Relaxed structures: Fm-3m NdSb(100) on Fm-3m CaSe(100)

4 cells of NdSb(100) on 5 of CaSe(100), with [01-1] along [01-3]; the film is strained by +3.6% and +3.6% in the plane and −0.8% along its normal. The learned potential PET-MAD placed the film on the substrate, for up to three pairs of terminations. DFT then relaxed up to 6 Å on each side of the interface, with the rest of the substrate held and the rest of the film rigid, and the same atoms of each slab alone.

The interface (35 Ca, 16 Nd, 16 Sb and 35 Se atoms), relaxed in r2SCAN+rVV10:
102
Lattice="4.1864 8.3727 0 -8.3727 4.1864 0 0 0 44.8" pbc="T T F"
Se -2.093 2.092 6.947
Se -6.279 6.279 6.947
Se -2.093 6.279 6.947
Se 2.094 6.279 6.947
Se -2.093 10.465 6.947
Ca -8.372 4.185 7.059
Ca -4.186 4.185 7.059
Ca 0.001 4.185 7.059
Ca -4.186 8.372 7.059
Ca 0.001 8.372 7.059
Ca -2.093 2.093 9.912
Ca -6.279 6.279 9.912
Ca -2.093 6.279 9.912
Ca 2.094 6.279 9.912
Ca -2.093 10.466 9.912
Se -4.188 4.186 9.954
Se -0.002 4.186 9.954
Se -4.188 8.372 9.954
Se -0.002 8.372 9.954
Se 4.185 8.372 9.954
Ca 0 0 12.892
Se -2.093 2.093 12.892
Ca -4.186 4.186 12.892
Ca 0 4.186 12.892
Se -6.279 6.279 12.892
Se -2.093 6.28 12.892
Se 2.093 6.279 12.892
Ca -4.186 8.373 12.892
Ca 0 8.373 12.892
Se -2.093 10.466 12.892
Se 0 0 15.852
Ca -2.093 2.093 15.852
Se -4.186 4.186 15.852
Se 0 4.186 15.852
Ca -6.279 6.279 15.852
Ca -2.093 6.28 15.852
Ca 2.093 6.279 15.852
Se -4.186 8.373 15.852
Se 0 8.373 15.852
Ca -2.093 10.466 15.852
Ca 0 0 18.812
Se -2.093 2.093 18.812
Ca -4.186 4.186 18.812
Ca 0 4.186 18.812
Se -6.279 6.279 18.812
Se -2.093 6.28 18.812
Se 2.093 6.279 18.812
Ca -4.186 8.373 18.812
Ca 0 8.373 18.812
Se -2.093 10.466 18.812
Se 4.183 8.372 21.701
Ca -2.139 2.097 21.774
Se -4.186 4.229 21.78
Se -0.042 4.184 21.782
Ca 2.09 6.233 21.773
Ca -6.279 6.323 21.772
Ca -2.091 6.28 21.78
Se 0.003 8.332 21.782
Se -4.145 8.373 21.78
Ca -2.048 10.465 21.77
Ca 4.182 8.367 24.484
Se -2.191 2.042 24.723
Ca -0.094 4.103 24.749
Ca -4.268 4.288 24.743
Se 2.146 6.176 24.718
Se -6.337 6.37 24.712
Ca 0.083 8.28 24.746
Ca -4.086 8.454 24.74
Se -1.997 10.525 24.706
Se -2.088 6.284 24.942
Nd -2.068 6.305 28.048
Nd -4.148 2.118 28.144
Sb -0.919 3.211 28.067
Sb -5.157 5.163 28.066
Sb 1.036 7.45 28.066
Nd -6.251 8.412 28.144
Sb -3.206 9.404 28.065
Nd -8.333 4.219 28.322
Nd -1.012 3.209 31.239
Nd -5.159 5.26 31.238
Nd 1.039 7.357 31.239
Nd -3.109 9.407 31.238
Sb -4.153 2.122 31.264
Sb -8.339 4.216 31.311
Sb -2.061 6.308 31.259
Sb -6.247 8.403 31.264
Nd -4.149 2.121 34.439
Sb -1.018 3.17 34.404
Nd -8.335 4.214 34.439
Sb -5.204 5.263 34.404
Nd -2.056 6.307 34.439
Sb 1.075 7.356 34.404
Nd -6.242 8.4 34.439
Sb -3.111 9.449 34.404
Nd -1.01 3.171 37.55
Nd -5.196 5.264 37.55
Nd 1.083 7.357 37.55
Nd -3.103 9.451 37.55
Sb -4.154 2.124 37.712
Sb -8.34 4.217 37.712
Sb -2.061 6.311 37.712
Sb -6.247 8.404 37.712

The strained slab of Fm-3m NdSb(100) alone (16 Nd and 16 Sb atoms), relaxed in r2SCAN+rVV10:
32
Lattice="4.1864 8.3727 0 -8.3727 4.1864 0 0 0 23.04" pbc="T T F"
Sb -1.015 3.165 6.75
Sb -5.201 5.258 6.75
Sb 1.078 7.352 6.75
Sb -3.108 9.445 6.75
Nd -4.154 2.118 6.925
Nd -8.34 4.212 6.925
Nd -2.061 6.305 6.925
Nd -6.247 8.398 6.925
Nd -1.013 3.162 9.95
Nd -5.2 5.255 9.95
Nd 1.08 7.348 9.95
Nd -3.106 9.441 9.95
Sb -4.154 2.115 10.002
Sb -8.34 4.209 10.002
Sb -2.06 6.302 10.002
Sb -6.247 8.395 10.002
Sb -1.017 3.158 13.127
Sb -5.204 5.251 13.127
Sb 1.076 7.344 13.127
Sb -3.11 9.438 13.127
Nd -4.148 2.109 13.163
Nd -8.335 4.202 13.163
Nd -2.055 6.295 13.163
Nd -6.242 8.388 13.163
Nd -1.01 3.159 16.274
Nd -5.196 5.252 16.274
Nd 1.084 7.346 16.274
Nd -3.103 9.439 16.274
Sb -4.153 2.112 16.436
Sb -8.34 4.205 16.436
Sb -2.06 6.299 16.436
Sb -6.247 8.392 16.436
